Relaxed crystal structures

Na4ScAs (P4/nmm), relaxed in r2SCAN:
{"group": "P4/nmm", "origin": 1, "cell": {"a": 3.798, "c": 27.117}, "sites": [["Sc", "2c", 0, 0.5, 0.0444], ["As", "2c", 0, 0.5, 0.9439], ["Na", "2c", 0, 0.5, 0.8376], ["Na", "2c", 0, 0.5, 0.261], ["Na", "2c", 0, 0.5, 0.6418], ["Na", "2c", 0, 0.5, 0.4528]]}

Na4ScAs (P4/nmm), relaxed in r2SCAN:
{"group": "P4/nmm", "origin": 1, "cell": {"a": 3.843, "c": 51.843}, "sites": [["Sc", "2c", 0, 0.5, 0.0267], ["As", "2c", 0, 0.5, 0.9741], ["As", "2c", 0, 0.5, 0.0817], ["Sc", "2c", 0, 0.5, 0.9235], ["Na", "2c", 0, 0.5, 0.1371], ["Na", "2c", 0, 0.5, 0.8128], ["Na", "2c", 0, 0.5, 0.2358], ["Na", "2c", 0, 0.5, 0.7165], ["Na", "2c", 0, 0.5, 0.3317], ["Na", "2c", 0, 0.5, 0.6203], ["Na", "2c", 0, 0.5, 0.4276], ["Na", "2c", 0, 0.5, 0.5241]]}

Na4ScAs (I4/mmm), relaxed in r2SCAN:
{"group": "I4/mmm", "cell": {"a": 3.82, "c": 80.142}, "sites": [["Sc", "2a", 0, 0, 0], ["As", "2b", 0, 0, 0.5], ["As", "4e", 0, 0, 0.0357], ["Sc", "4e", 0, 0, 0.4673], ["Na", "4e", 0, 0, 0.0715], ["Na", "4e", 0, 0, 0.3956], ["Na", "4e", 0, 0, 0.1369], ["Na", "4e", 0, 0, 0.3311], ["Na", "4e", 0, 0, 0.2012], ["Na", "4e", 0, 0, 0.2663]]}

Na13Sc2As3 (P-3m1), relaxed in r2SCAN:
{"group": "P-3m1", "cell": {"a": 3.942, "c": 45.699}, "sites": [["As", "1a", 0, 0, 0], ["Sc", "2d", "1/3", "2/3", 0.035], ["As", "2d", "1/3", "2/3", 0.9334], ["Na", "2c", 0, 0, 0.1022], ["Na", "2d", "1/3", "2/3", 0.1739], ["Na", "2d", "1/3", "2/3", 0.761], ["Na", "2c", 0, 0, 0.3042], ["Na", "2d", "1/3", "2/3", 0.3692], ["Na", "2d", "1/3", "2/3", 0.5653], ["Na", "1b", 0, 0, 0.5]]}

Na11Ca2Sc2As3 (P-3m1), relaxed in r2SCAN:
{"group": "P-3m1", "cell": {"a": 3.963, "c": 46.006}, "sites": [["As", "1a", 0, 0, 0], ["Sc", "2d", "1/3", "2/3", 0.0338], ["As", "2d", "1/3", "2/3", 0.9327], ["Ca", "2c", 0, 0, 0.1025], ["Na", "2d", "1/3", "2/3", 0.1758], ["Na", "2d", "1/3", "2/3", 0.7584], ["Na", "2c", 0, 0, 0.3059], ["Na", "2d", "1/3", "2/3", 0.3705], ["Na", "2d", "1/3", "2/3", 0.5647], ["Na", "1b", 0, 0, 0.5]]}
